Relaxed structures: Cmc21 K2Se3(010) on I-4 Cu2ZnSnS4(100)

2 cells of K2Se3(010) on 2 of Cu2ZnSnS4(100), with [10-1] along [001]; the film is strained by +0.6% and −0.1% in the plane and +0.0% along its normal. The learned potential PET-MAD placed the film on the substrate, for up to three pairs of terminations. DFT then relaxed up to 6 Å on each side of the interface, with the rest of the substrate held and the rest of the film rigid, and the same atoms of each slab alone.

The interface (36 Cu, 40 K, 72 S, 60 Se, 18 Sn and 18 Zn atoms), relaxed in r2SCAN+rVV10:
244
Lattice="0 10.7689 0 -10.7916 0 0 0 0 64" pbc="T T F"
S -6.854 6.584 6.917
S -1.458 6.584 6.917
S -9.363 9.623 6.853
S -3.967 9.623 6.853
Sn -8.13 8.156 8.166
Sn -2.735 8.156 8.166
Zn -5.644 5.97 8.617
Zn -0.248 5.97 8.617
Cu -10.537 10.191 8.559
Cu -5.141 10.191 8.559
Cu -8.105 2.675 9.384
Cu -2.709 2.675 9.384
S -9.551 1.166 9.71
S -4.156 1.166 9.71
S -6.653 4.163 9.763
S -1.258 4.163 9.763
S -6.733 9.38 9.841
S -1.338 9.38 9.841
S -9.369 6.748 9.861
S -3.973 6.748 9.861
Cu -8.063 5.372 11.138
Cu -2.667 5.372 11.138
Cu -10.773 8.05 11.121
Cu -5.377 8.05 11.121
Zn -8.083 10.719 11.135
Zn -2.687 10.719 11.135
Sn -10.763 2.676 11.226
Sn -5.367 2.676 11.226
S -6.69 6.687 12.437
S -1.294 6.687 12.437
S -9.53 9.462 12.475
S -4.134 9.462 12.475
S -6.816 1.28 12.6
S -1.42 1.28 12.6
S -9.329 4.11 12.572
S -3.933 4.11 12.572
Cu -5.396 0 13.864
Cu 0 0 13.864
Cu -8.094 2.692 13.864
Cu -2.698 2.692 13.864
Zn -5.396 5.385 13.864
Zn 0 5.385 13.864
Sn -8.094 8.077 13.864
Sn -2.698 8.077 13.864
S -9.399 1.3 15.134
S -4.003 1.3 15.134
S -6.823 4.085 15.169
S -1.428 4.085 15.169
S -9.486 6.684 15.291
S -4.091 6.684 15.291
S -6.666 9.469 15.257
S -1.27 9.469 15.257
Zn -8.094 0 16.562
Zn -2.698 0 16.562
Sn -5.396 2.692 16.562
Sn 0 2.692 16.562
Cu -8.094 5.385 16.562
Cu -2.698 5.385 16.562
Cu -5.396 8.077 16.562
Cu 0 8.077 16.562
S -6.701 6.684 17.832
S -1.305 6.684 17.832
S -9.521 9.469 17.867
S -4.125 9.469 17.867
S -6.789 1.3 17.989
S -1.393 1.3 17.989
S -9.364 4.085 17.954
S -3.968 4.085 17.954
Cu -5.396 0 19.259
Cu 0 0 19.259
Cu -8.094 2.692 19.259
Cu -2.698 2.692 19.259
Zn -5.396 5.385 19.259
Zn 0 5.385 19.259
Sn -8.094 8.077 19.259
Sn -2.698 8.077 19.259
S -9.399 1.3 20.53
S -4.003 1.3 20.53
S -6.823 4.085 20.565
S -1.428 4.085 20.565
S -9.486 6.684 20.687
S -4.091 6.684 20.687
S -6.666 9.469 20.652
S -1.27 9.469 20.652
Zn -8.094 0 21.957
Zn -2.698 0 21.957
Sn -5.396 2.692 21.957
Sn 0 2.692 21.957
Cu -8.094 5.385 21.957
Cu -2.698 5.385 21.957
Cu -5.396 8.077 21.957
Cu 0 8.077 21.957
S -6.701 6.684 23.228
S -1.305 6.684 23.228
S -9.521 9.469 23.262
S -4.125 9.469 23.262
S -6.789 1.3 23.385
S -1.393 1.3 23.385
S -9.364 4.085 23.35
S -3.968 4.085 23.35
Cu -5.396 0 24.655
Cu 0 0 24.655
Cu -8.094 2.692 24.655
Cu -2.698 2.692 24.655
Zn -5.396 5.385 24.655
Zn 0 5.385 24.655
Sn -8.094 8.077 24.655
Sn -2.698 8.077 24.655
S -9.42 1.313 25.891
S -4.024 1.319 25.933
S -6.815 4.079 25.939
S -1.441 4.101 25.991
S -1.272 9.467 26.042
S -9.48 6.699 26.094
S -4.092 6.687 26.08
S -6.656 9.44 26.063
Cu -8.043 5.415 27.321
Zn -8.176 10.708 27.284
Zn -2.743 10.743 27.331
Sn -10.788 2.692 27.358
Sn -5.429 2.693 27.382
Cu -2.717 5.405 27.394
Cu -10.763 8.114 27.369
Cu -5.361 8.069 27.398
S -1.261 6.683 28.609
S -6.834 1.188 28.687
S -1.436 1.288 28.736
S -9.259 4.058 28.696
S -6.681 6.671 28.665
S -4.065 9.423 28.717
S -9.586 9.55 28.728
S -4.061 4.163 28.794
Cu -2.713 2.742 29.945
Cu -8.328 2.382 29.968
Zn -10.683 5.38 29.998
Sn -8.075 8.124 30.037
Cu -5.441 10.704 30.042
Sn -2.374 8.294 30.097
Cu -0.073 0.106 30.166
Zn -5.444 5.488 30.234
S -3.481 6.399 31.291
Se -4.196 1.516 31.391
Se -0.943 3.616 31.398
S -9.594 6.853 31.395
S -6.762 9.482 31.451
Se -9.964 1.897 31.633
Se -6.494 2.369 31.748
S -1.449 9.778 31.703
Se -6.438 4.672 32.372
K -9.309 9.418 33.103
K -3.415 3.921 33.322
Se -3.976 7.095 33.318
K -9.639 4.784 33.535
K -4.56 10.144 33.519
K -0.776 1.244 35.022
K -7.07 2.306 35.049
K -6.263 6.556 35.235
K -1.627 7.702 35.151
Se -3.938 1.803 35.931
Se -1.311 4.428 35.923
Se -9.374 7.219 35.904
Se -6.799 9.87 35.886
Se -9.111 9.558 36.378
Se -3.624 4.122 36.467
Se -9.044 4.109 37.173
Se -3.65 9.499 37.184
Se -9.384 1.805 37.712
Se -6.732 4.453 37.709
Se -3.988 7.19 37.712
Se -1.336 9.838 37.709
K -6.056 1.124 38.333
K -0.66 6.508 38.333
K -1.841 2.306 38.499
K -7.236 7.69 38.499
K -4.539 4.998 40.221
K -9.935 10.383 40.221
K -8.753 3.817 40.387
K -3.357 9.201 40.387
Se -4.035 1.759 41.008
Se -1.294 4.5 41.009
Se -9.431 7.144 41.008
Se -6.69 9.884 41.009
Se -6.35 1.424 41.538
Se -0.955 6.809 41.538
Se -0.954 1.423 42.364
Se -6.35 6.808 42.364
Se -9.43 1.761 42.89
Se -6.686 4.497 42.893
Se -4.034 7.145 42.89
Se -1.29 9.882 42.893
K -3.358 3.816 43.515
K -8.754 9.2 43.515
K -9.934 4.998 43.68
K -4.538 10.383 43.68
K -7.237 2.306 45.402
K -1.841 7.691 45.402
K -0.659 1.124 45.568
K -6.055 6.509 45.568
Se -3.992 1.807 46.19
Se -1.337 4.452 46.189
Se -9.387 7.192 46.19
Se -6.733 9.836 46.189
Se -3.653 4.117 46.719
Se -9.048 9.501 46.719
Se -9.048 4.115 47.545
Se -3.652 9.5 47.545
Se -9.384 1.805 48.074
Se -6.732 4.453 48.071
Se -3.988 7.19 48.074
Se -1.336 9.838 48.071
K -6.056 1.124 48.696
K -0.66 6.508 48.696
K -1.841 2.306 48.861
K -7.236 7.69 48.861
K -4.539 4.998 50.583
K -9.935 10.383 50.583
K -8.753 3.817 50.749
K -3.357 9.201 50.749
Se -4.035 1.759 51.37
Se -1.294 4.5 51.372
Se -9.431 7.144 51.37
Se -6.69 9.884 51.372
Se -6.35 1.424 51.9
Se -0.955 6.809 51.9
Se -0.936 1.407 52.789
Se -6.331 6.792 52.789
Se -9.423 1.762 53.342
Se -6.692 4.49 53.343
Se -4.027 7.147 53.342
Se -1.296 9.875 53.343
K -3.337 3.799 53.862
K -9.929 5.003 53.903
K -8.733 9.184 53.862
K -4.533 10.387 53.903
K -7.079 2.144 55.676
K -1.684 7.529 55.676
K -0.73 1.195 56.054
K -6.126 6.58 56.054
Se -1.224 4.432 56.449
Se -6.62 9.817 56.449
Se -3.99 1.709 56.465
Se -9.385 7.093 56.465
Se -3.44 3.922 57.104
Se -8.836 9.307 57.104

The strained slab of Cmc21 K2Se3(010) alone (40 K and 60 Se atoms), relaxed in r2SCAN+rVV10:
100
Lattice="0 10.7689 0 -10.7916 0 0 0 0 38.4" pbc="T T F"
Se -0.678 1.153 6.583
Se -6.071 6.544 6.584
Se -9.305 1.706 7.375
Se -6.651 4.381 7.361
Se -3.904 7.084 7.378
Se -1.247 9.759 7.365
K -3.426 3.866 7.669
K -8.813 9.257 7.669
K -9.767 4.818 8.034
K -4.36 10.193 8.046
K -0.639 1.104 9.842
K -7.214 2.286 9.815
K -6.036 6.489 9.843
K -1.815 7.667 9.818
Se -3.965 1.775 10.428
Se -1.316 4.418 10.428
Se -9.359 7.159 10.428
Se -6.712 9.805 10.428
Se -3.622 4.08 10.952
Se -9.018 9.465 10.952
Se -9.036 4.099 11.852
Se -3.64 9.483 11.851
Se -9.373 1.786 12.376
Se -6.721 4.434 12.372
Se -3.977 7.17 12.376
Se -1.325 9.818 12.372
K -6.045 1.104 12.997
K -0.649 6.489 12.997
K -1.83 2.287 13.163
K -7.226 7.671 13.163
K -4.528 4.979 14.884
K -9.924 10.364 14.884
K -8.742 3.797 15.051
K -3.346 9.182 15.051
Se -4.024 1.74 15.672
Se -1.283 4.48 15.673
Se -9.42 7.125 15.672
Se -6.679 9.865 15.673
Se -6.34 1.405 16.202
Se -0.944 6.79 16.202
Se -0.943 1.404 17.028
Se -6.339 6.788 17.028
Se -9.419 1.742 17.553
Se -6.675 4.478 17.557
Se -4.023 7.126 17.553
Se -1.279 9.863 17.557
K -3.347 3.796 18.178
K -8.743 9.181 18.178
K -9.923 4.979 18.344
K -4.528 10.363 18.344
K -7.226 2.287 20.066
K -1.83 7.671 20.066
K -0.648 1.105 20.232
K -6.044 6.49 20.232
Se -3.981 1.788 20.854
Se -1.326 4.432 20.853
Se -9.377 7.173 20.854
Se -6.722 9.817 20.853
Se -3.642 4.098 21.383
Se -9.037 9.482 21.383
Se -9.037 4.096 22.209
Se -3.641 9.481 22.209
Se -9.373 1.786 22.738
Se -6.721 4.434 22.735
Se -3.977 7.17 22.738
Se -1.325 9.818 22.735
K -6.045 1.104 23.36
K -0.649 6.489 23.36
K -1.83 2.287 23.525
K -7.226 7.671 23.525
K -4.528 4.979 25.247
K -9.924 10.364 25.247
K -8.742 3.797 25.413
K -3.346 9.182 25.413
Se -4.024 1.74 26.034
Se -1.283 4.48 26.035
Se -9.42 7.125 26.034
Se -6.679 9.865 26.035
Se -6.34 1.405 26.564
Se -0.944 6.79 26.564
Se -0.925 1.388 27.453
Se -6.321 6.772 27.453
Se -9.412 1.743 28.005
Se -6.681 4.471 28.006
Se -4.016 7.128 28.005
Se -1.285 9.856 28.006
K -3.327 3.78 28.526
K -8.722 9.164 28.526
K -9.918 4.984 28.566
K -4.522 10.368 28.566
K -7.069 2.125 30.34
K -1.673 7.509 30.34
K -0.719 1.176 30.718
K -6.115 6.56 30.718
Se -3.979 1.69 31.128
Se -1.213 4.413 31.113
Se -9.374 7.074 31.128
Se -6.609 9.797 31.113
Se -3.429 3.903 31.768
Se -8.825 9.287 31.768

The interface (36 Cu, 40 K, 72 S, 60 Se, 18 Sn and 18 Zn atoms), relaxed in r2SCAN+rVV10:
244
Lattice="0 10.7689 0 -10.7916 0 0 0 0 64" pbc="T T F"
S -8.949 4.797 6.912
S -3.553 4.797 6.912
S -7.422 6.274 7.016
S -2.027 6.274 7.016
Sn -8.668 8.341 8.127
Sn -3.272 8.341 8.127
Zn -5.405 5.524 8.302
Zn -0.009 5.524 8.302
Cu -8.528 3.329 8.502
Cu -3.132 3.329 8.502
Cu -10.445 10.395 8.892
Cu -5.049 10.395 8.892
S -9.293 1.409 9.435
S -3.897 1.409 9.435
S -6.723 4.079 9.588
S -1.327 4.079 9.588
S -6.783 9.297 9.6
S -1.387 9.297 9.6
S -9.54 6.74 9.81
S -4.144 6.74 9.81
Cu -8.086 5.37 10.905
Cu -2.69 5.37 10.905
Zn -8.018 10.751 10.898
Zn -2.622 10.751 10.898
Sn -10.755 2.68 10.99
Sn -5.36 2.68 10.99
Cu -5.447 8.118 11.053
Cu -0.051 8.118 11.053
S -6.726 6.667 12.257
S -1.33 6.667 12.257
S -9.498 9.521 12.267
S -4.102 9.521 12.267
S -6.78 1.289 12.383
S -1.385 1.289 12.383
S -9.333 4.083 12.366
S -3.938 4.083 12.366
Cu -5.396 0 13.663
Cu 0 0 13.663
Cu -8.094 2.692 13.663
Cu -2.698 2.692 13.663
Zn -5.396 5.385 13.663
Zn 0 5.385 13.663
Sn -8.094 8.077 13.663
Sn -2.698 8.077 13.663
S -9.399 1.3 14.933
S -4.003 1.3 14.933
S -6.823 4.085 14.968
S -1.428 4.085 14.968
S -9.486 6.684 15.09
S -4.091 6.684 15.09
S -6.666 9.469 15.055
S -1.27 9.469 15.055
Zn -8.094 0 16.36
Zn -2.698 0 16.36
Sn -5.396 2.692 16.36
Sn 0 2.692 16.36
Cu -8.094 5.385 16.36
Cu -2.698 5.385 16.36
Cu -5.396 8.077 16.36
Cu 0 8.077 16.36
S -6.701 6.684 17.631
S -1.305 6.684 17.631
S -9.521 9.469 17.666
S -4.125 9.469 17.666
S -6.789 1.3 17.788
S -1.393 1.3 17.788
S -9.364 4.085 17.753
S -3.968 4.085 17.753
Cu -5.396 0 19.058
Cu 0 0 19.058
Cu -8.094 2.692 19.058
Cu -2.698 2.692 19.058
Zn -5.396 5.385 19.058
Zn 0 5.385 19.058
Sn -8.094 8.077 19.058
Sn -2.698 8.077 19.058
S -9.399 1.3 20.329
S -4.003 1.3 20.329
S -6.823 4.085 20.363
S -1.428 4.085 20.363
S -9.486 6.684 20.486
S -4.091 6.684 20.486
S -6.666 9.469 20.451
S -1.27 9.469 20.451
Zn -8.094 0 21.756
Zn -2.698 0 21.756
Sn -5.396 2.692 21.756
Sn 0 2.692 21.756
Cu -8.094 5.385 21.756
Cu -2.698 5.385 21.756
Cu -5.396 8.077 21.756
Cu 0 8.077 21.756
S -6.701 6.684 23.027
S -1.305 6.684 23.027
S -9.364 4.085 23.149
S -3.968 4.085 23.149
S -9.521 9.469 23.061
S -4.125 9.469 23.061
S -6.789 1.3 23.184
S -1.393 1.3 23.184
Cu -5.396 0 24.454
Cu 0 0 24.454
Cu -8.094 2.692 24.454
Cu -2.698 2.692 24.454
Zn -5.396 5.385 24.454
Zn 0 5.385 24.454
Sn -8.094 8.077 24.454
Sn -2.698 8.077 24.454
S -9.447 1.338 25.717
S -3.986 1.302 25.694
S -6.827 4.074 25.745
S -1.401 4.053 25.793
S -6.681 9.478 25.84
S -9.503 6.682 25.872
S -4.104 6.691 25.866
S -1.247 9.459 25.854
Sn -5.342 2.724 27.112
Cu -8.159 5.338 27.122
Cu -2.631 5.472 27.099
Zn -8.188 10.768 27.095
Zn -2.72 10.758 27.13
Sn -0.046 2.627 27.25
Cu -5.496 7.995 27.18
Cu -10.77 8.054 27.205
S -4.095 9.382 28.323
S -6.815 6.619 28.411
S -6.769 1.293 28.509
S -3.91 4.163 28.456
S -1.344 6.735 28.47
S -9.432 9.414 28.467
S -9.345 4.048 28.596
S -1.501 1.248 28.753
Cu -7.572 3.104 29.561
Cu -5.395 10.641 29.605
Zn -5.24 5.606 29.73
Cu -0.32 10.322 29.704
Zn -0.024 5.462 29.796
Sn -7.354 8.699 29.757
Cu -2.734 2.928 29.92
Sn -2.438 8.468 29.975
S -1.046 3.801 31.129
S -4.171 7.045 31.141
S -6.412 3.979 31.186
S -9.233 6.588 31.157
Se -4.515 2.694 31.696
Se -5.004 0.379 31.876
Se -10.432 10.049 32.009
Se -8.154 10.671 32.412
Se -10.573 7.659 32.551
K -9.114 3.213 32.703
K -6.727 6.965 32.978
K -1.81 1.429 33.105
Se -1.631 4.732 33.085
K -2.764 7.93 33.594
K -4.273 4.204 35.018
K -5.663 0.06 35.06
K -9.686 9.743 35.222
K -10.631 5.458 35.388
Se -7.524 4.857 35.714
Se -10.371 2.16 35.83
Se -5.008 7.588 35.841
Se -2.276 10.334 35.842
Se -1.895 1.879 36.342
Se -7.32 7.177 36.267
Se -7.308 1.899 37.217
Se -1.904 7.272 37.188
Se -4.984 2.224 37.714
Se -2.239 4.961 37.717
Se -10.379 7.609 37.714
Se -7.635 10.345 37.717
K -9.703 4.279 38.339
K -4.307 9.664 38.339
K -0.092 0.077 38.504
K -5.488 5.462 38.504
K -2.79 2.769 40.226
K -8.186 8.154 40.226
K -7.004 1.588 40.392
K -1.608 6.972 40.392
Se -10.337 2.271 41.014
Se -7.682 4.915 41.013
Se -4.941 7.655 41.014
Se -2.286 10.299 41.013
Se -9.998 4.58 41.543
Se -4.602 9.964 41.543
Se -4.601 4.579 42.369
Se -9.997 9.963 42.369
Se -4.937 2.268 42.898
Se -2.286 4.916 42.895
Se -10.333 7.653 42.898
Se -7.681 10.301 42.895
K -1.609 1.587 43.52
K -7.005 6.971 43.52
K -8.186 2.769 43.685
K -2.79 8.154 43.685
K -5.488 0.077 45.407
K -0.092 5.462 45.407
K -4.306 4.28 45.573
K -9.702 9.664 45.573
Se -10.38 2.223 46.194
Se -7.639 4.963 46.196
Se -4.984 7.607 46.194
Se -2.243 10.347 46.196
Se -1.904 1.888 46.724
Se -7.3 7.272 46.724
Se -7.299 1.886 47.55
Se -1.903 7.271 47.55
Se -4.984 2.224 48.076
Se -2.239 4.961 48.08
Se -10.379 7.609 48.076
Se -7.635 10.345 48.08
K -9.703 4.279 48.701
K -4.307 9.664 48.701
K -0.092 0.077 48.867
K -5.488 5.462 48.867
K -2.79 2.769 50.588
K -8.186 8.154 50.588
K -7.004 1.588 50.755
K -1.608 6.972 50.755
Se -10.337 2.271 51.377
Se -7.682 4.915 51.376
Se -4.941 7.655 51.377
Se -2.286 10.299 51.376
Se -9.998 4.58 51.906
Se -4.602 9.964 51.906
Se -4.583 4.563 52.794
Se -9.979 9.947 52.794
Se -4.943 2.261 53.348
Se -2.278 4.918 53.347
Se -10.339 7.646 53.348
Se -7.674 10.302 53.347
K -1.589 1.57 53.867
K -8.18 2.774 53.908
K -6.985 6.955 53.867
K -2.784 8.158 53.908
K -10.726 5.3 55.681
K -5.331 10.684 55.681
K -4.377 4.351 56.059
K -9.773 9.735 56.059
Se -10.267 2.203 56.454
Se -7.637 4.864 56.47
Se -4.871 7.588 56.454
Se -2.241 10.249 56.47
Se -1.691 1.693 57.11
Se -7.087 7.078 57.11

The interface (36 Cu, 40 K, 72 S, 60 Se, 18 Sn and 18 Zn atoms), relaxed in r2SCAN+rVV10:
244
Lattice="0 10.7689 0 -10.7916 0 0 0 0 64" pbc="T T F"
S -8.949 4.797 6.994
S -3.553 4.797 6.994
S -7.422 6.274 7.098
S -2.027 6.274 7.098
Sn -8.668 8.341 8.208
Sn -3.272 8.341 8.208
Zn -5.405 5.524 8.384
Zn -0.009 5.524 8.384
Cu -8.528 3.329 8.583
Cu -3.132 3.329 8.583
Cu -10.445 10.395 8.973
Cu -5.049 10.395 8.973
S -9.293 1.409 9.516
S -3.897 1.409 9.516
S -6.723 4.079 9.669
S -1.327 4.079 9.669
S -6.783 9.297 9.681
S -1.387 9.297 9.681
S -9.54 6.74 9.892
S -4.144 6.74 9.892
Cu -8.086 5.37 10.987
Cu -2.69 5.37 10.987
Zn -8.018 10.751 10.98
Zn -2.622 10.751 10.98
Sn -10.755 2.68 11.071
Sn -5.36 2.68 11.071
Cu -5.447 8.118 11.134
Cu -0.051 8.118 11.134
S -6.726 6.667 12.339
S -1.33 6.667 12.339
S -9.498 9.521 12.349
S -4.102 9.521 12.349
S -9.333 4.083 12.447
S -3.938 4.083 12.447
S -6.78 1.289 12.465
S -1.385 1.289 12.465
Cu -5.396 0 13.744
Cu 0 0 13.744
Cu -8.094 2.692 13.744
Cu -2.698 2.692 13.744
Zn -5.396 5.385 13.744
Zn 0 5.385 13.744
Sn -8.094 8.077 13.744
Sn -2.698 8.077 13.744
S -9.399 1.3 15.015
S -4.003 1.3 15.015
S -6.823 4.085 15.049
S -1.428 4.085 15.049
S -6.666 9.469 15.137
S -1.27 9.469 15.137
S -9.486 6.684 15.172
S -4.091 6.684 15.172
Zn -8.094 0 16.442
Zn -2.698 0 16.442
Sn -5.396 2.692 16.442
Sn 0 2.692 16.442
Cu -8.094 5.385 16.442
Cu -2.698 5.385 16.442
Cu -5.396 8.077 16.442
Cu 0 8.077 16.442
S -6.701 6.684 17.712
S -1.305 6.684 17.712
S -9.521 9.469 17.747
S -4.125 9.469 17.747
S -9.364 4.085 17.835
S -3.968 4.085 17.835
S -6.789 1.3 17.869
S -1.393 1.3 17.869
Cu -5.396 0 19.14
Cu 0 0 19.14
Cu -8.094 2.692 19.14
Cu -2.698 2.692 19.14
Zn -5.396 5.385 19.14
Zn 0 5.385 19.14
Sn -8.094 8.077 19.14
Sn -2.698 8.077 19.14
S -9.399 1.3 20.41
S -4.003 1.3 20.41
S -6.823 4.085 20.445
S -1.428 4.085 20.445
S -6.666 9.469 20.533
S -1.27 9.469 20.533
S -9.486 6.684 20.567
S -4.091 6.684 20.567
Zn -8.094 0 21.838
Zn -2.698 0 21.838
Sn -5.396 2.692 21.838
Sn 0 2.692 21.838
Cu -8.094 5.385 21.838
Cu -2.698 5.385 21.838
Cu -5.396 8.077 21.838
Cu 0 8.077 21.838
S -6.701 6.684 23.108
S -1.305 6.684 23.108
S -9.521 9.469 23.143
S -4.125 9.469 23.143
S -9.364 4.085 23.231
S -3.968 4.085 23.231
S -6.789 1.3 23.265
S -1.393 1.3 23.265
Cu -5.396 0 24.536
Cu 0 0 24.536
Cu -8.094 2.692 24.536
Cu -2.698 2.692 24.536
Zn -5.396 5.385 24.536
Zn 0 5.385 24.536
Sn -8.094 8.077 24.536
Sn -2.698 8.077 24.536
S -9.425 1.318 25.792
S -4.029 1.326 25.78
S -1.441 4.087 25.835
S -6.817 4.074 25.866
S -6.683 9.492 25.918
S -1.238 9.454 25.93
S -9.493 6.691 25.955
S -4.093 6.685 25.966
Zn -2.743 10.764 27.146
Sn -0.006 2.711 27.236
Cu -8.13 5.39 27.245
Zn -8.189 10.745 27.205
Sn -5.351 2.729 27.278
Cu -2.69 5.41 27.257
Cu -10.758 8.095 27.308
Cu -5.444 8.079 27.264
S -3.942 9.313 28.45
S -1.246 6.642 28.52
S -6.735 6.689 28.474
S -9.351 9.351 28.62
S -6.898 1.346 28.663
S -1.469 1.295 28.66
S -9.368 4.09 28.659
S -3.943 4.144 28.681
Cu -5.604 10.462 29.125
Cu -0.447 10.218 29.267
Cu -2.319 3.12 29.742
Cu -7.614 3.215 29.668
Zn -10.735 5.468 30.006
Zn -5.352 5.591 29.999
Sn -2.221 8.346 30.062
Sn -7.384 8.473 30.06
S -3.84 6.892 31.22
S -0.808 3.626 31.253
S -6.684 4.295 31.279
S -9.696 7.211 31.272
K -10.375 10.107 32.787
K -8.915 3.436 32.936
K -3.98 9.265 33.081
K -4.725 4.848 33.308
Se -1.46 4.2 33.366
Se -9.457 6.766 33.461
Se -4.188 1.667 33.922
Se -7.139 9.668 33.858
Se -7.222 7.317 34.097
Se -1.9 2.054 34.325
Se -1.94 7.324 35.054
Se -7.264 1.867 35.257
Se -9.611 1.514 35.625
Se -1.436 9.575 35.618
Se -7.047 4.207 35.735
Se -4.174 6.938 35.774
K -10.323 4.769 36.267
K -4.891 10.256 36.321
K -9.048 9.108 36.451
K -3.871 3.646 36.606
K -1.002 0.967 38.194
K -6.397 6.351 38.194
K -7.579 2.148 38.361
K -2.183 7.533 38.361
Se -4.247 1.465 38.983
Se -1.506 4.206 38.982
Se -9.642 6.85 38.983
Se -6.901 9.59 38.982
Se -9.982 4.54 39.511
Se -4.586 9.925 39.511
Se -4.586 4.542 40.337
Se -9.982 9.926 40.337
Se -9.646 1.468 40.867
Se -6.902 4.204 40.863
Se -4.25 6.852 40.867
Se -1.506 9.589 40.863
K -2.183 2.149 41.488
K -7.578 7.534 41.488
K -6.398 0.967 41.654
K -1.002 6.351 41.654
K -9.095 3.659 43.375
K -3.699 9.043 43.375
K -4.881 4.841 43.542
K -10.277 10.225 43.542
Se -4.203 1.513 44.163
Se -1.549 4.158 44.164
Se -9.599 6.898 44.163
Se -6.945 9.542 44.164
Se -1.888 1.848 44.693
Se -7.284 7.233 44.693
Se -7.284 1.85 45.518
Se -1.888 7.234 45.518
Se -9.6 1.512 46.044
Se -6.948 4.16 46.048
Se -4.204 6.896 46.044
Se -1.552 9.544 46.048
K -10.276 4.841 46.669
K -4.88 10.226 46.669
K -3.7 3.659 46.835
K -9.096 9.043 46.835
K -1.002 0.967 48.556
K -6.397 6.351 48.556
K -7.579 2.148 48.723
K -2.183 7.533 48.723
Se -4.247 1.465 49.345
Se -1.506 4.206 49.344
Se -9.642 6.85 49.345
Se -6.901 9.59 49.344
Se -9.982 4.54 49.874
Se -4.586 9.925 49.874
Se -4.586 4.542 50.7
Se -9.982 9.926 50.7
Se -9.646 1.468 51.229
Se -6.902 4.204 51.225
Se -4.25 6.852 51.229
Se -1.506 9.589 51.225
K -2.183 2.149 51.85
K -7.578 7.534 51.85
K -6.398 0.967 52.016
K -1.002 6.351 52.016
K -9.069 3.635 53.714
K -3.673 9.019 53.714
K -4.925 4.877 53.872
K -10.321 10.262 53.872
Se -4.21 1.513 54.559
Se -1.542 4.17 54.565
Se -9.605 6.897 54.559
Se -6.938 9.555 54.565
Se -1.889 1.85 55.075
Se -7.284 7.234 55.075
Se -7.323 1.874 55.953
Se -1.927 7.258 55.953
Se -9.633 1.527 56.447
Se -4.238 6.912 56.447
Se -6.951 4.179 56.451
Se -1.555 9.564 56.451
K -3.805 3.773 57.005
K -10.136 4.712 56.958
K -9.201 9.157 57.005
K -4.74 10.096 56.958

The strained slab of Cmc21 K2Se3(010) alone (40 K and 60 Se atoms), relaxed in r2SCAN+rVV10:
100
Lattice="0 10.7689 0 -10.7916 0 0 0 0 38.4" pbc="T T F"
K -9.156 3.742 7.324
K -3.76 9.127 7.324
K -4.727 4.706 7.365
K -10.124 10.091 7.366
Se -1.53 4.176 7.845
Se -9.579 6.902 7.85
Se -6.925 9.561 7.844
Se -4.184 1.517 7.851
Se -1.871 1.864 8.336
Se -7.266 7.248 8.334
Se -1.831 7.2 9.25
Se -7.226 1.816 9.25
Se -9.555 1.502 9.764
Se -6.911 4.145 9.764
Se -4.16 6.887 9.764
Se -1.514 9.529 9.765
K -10.283 4.866 10.412
K -4.886 10.249 10.412
K -3.629 3.611 10.557
K -9.023 8.996 10.556
K -0.96 0.95 12.286
K -6.356 6.334 12.286
K -7.538 2.132 12.452
K -2.142 7.516 12.452
Se -4.205 1.449 13.075
Se -1.464 4.189 13.073
Se -9.601 6.833 13.075
Se -6.86 9.573 13.073
Se -9.94 4.524 13.603
Se -4.544 9.908 13.603
Se -4.545 4.525 14.429
Se -9.941 9.91 14.429
Se -9.605 1.451 14.958
Se -6.861 4.187 14.955
Se -4.209 6.835 14.958
Se -1.465 9.572 14.955
K -2.141 2.132 15.58
K -7.537 7.517 15.58
K -6.356 0.95 15.745
K -0.961 6.334 15.745
K -9.054 3.642 17.467
K -3.658 9.027 17.467
K -4.84 4.824 17.634
K -10.236 10.208 17.634
Se -4.162 1.497 18.255
Se -1.507 4.141 18.256
Se -9.558 6.881 18.255
Se -6.903 9.525 18.256
Se -1.847 1.831 18.784
Se -7.242 7.216 18.784
Se -7.243 1.833 19.61
Se -1.847 7.217 19.61
Se -9.558 1.495 20.136
Se -6.907 4.143 20.14
Se -4.163 6.88 20.136
Se -1.511 9.527 20.14
K -10.235 4.825 20.761
K -4.839 10.209 20.761
K -3.658 3.642 20.927
K -9.054 9.027 20.927
K -0.96 0.95 22.648
K -6.356 6.334 22.648
K -7.538 2.132 22.815
K -2.142 7.516 22.815
Se -4.205 1.449 23.437
Se -1.464 4.189 23.436
Se -9.601 6.833 23.437
Se -6.86 9.573 23.436
Se -9.94 4.524 23.966
Se -4.544 9.908 23.966
Se -4.545 4.525 24.791
Se -9.941 9.91 24.791
Se -9.605 1.451 25.321
Se -6.861 4.187 25.317
Se -4.209 6.835 25.321
Se -1.465 9.572 25.317
K -2.141 2.132 25.942
K -7.537 7.517 25.942
K -6.356 0.95 26.108
K -0.961 6.334 26.108
K -9.027 3.618 27.806
K -3.631 9.002 27.806
K -4.884 4.861 27.964
K -10.28 10.245 27.964
Se -4.168 1.496 28.651
Se -1.501 4.153 28.657
Se -9.564 6.88 28.651
Se -6.897 9.538 28.657
Se -1.847 1.833 29.167
Se -7.243 7.217 29.167
Se -7.281 1.857 30.044
Se -1.885 7.241 30.044
Se -9.592 1.51 30.538
Se -6.909 4.163 30.543
Se -4.196 6.895 30.538
Se -1.514 9.547 30.543
K -10.095 4.695 31.049
K -4.699 10.079 31.049
K -3.764 3.756 31.097
K -9.16 9.14 31.097
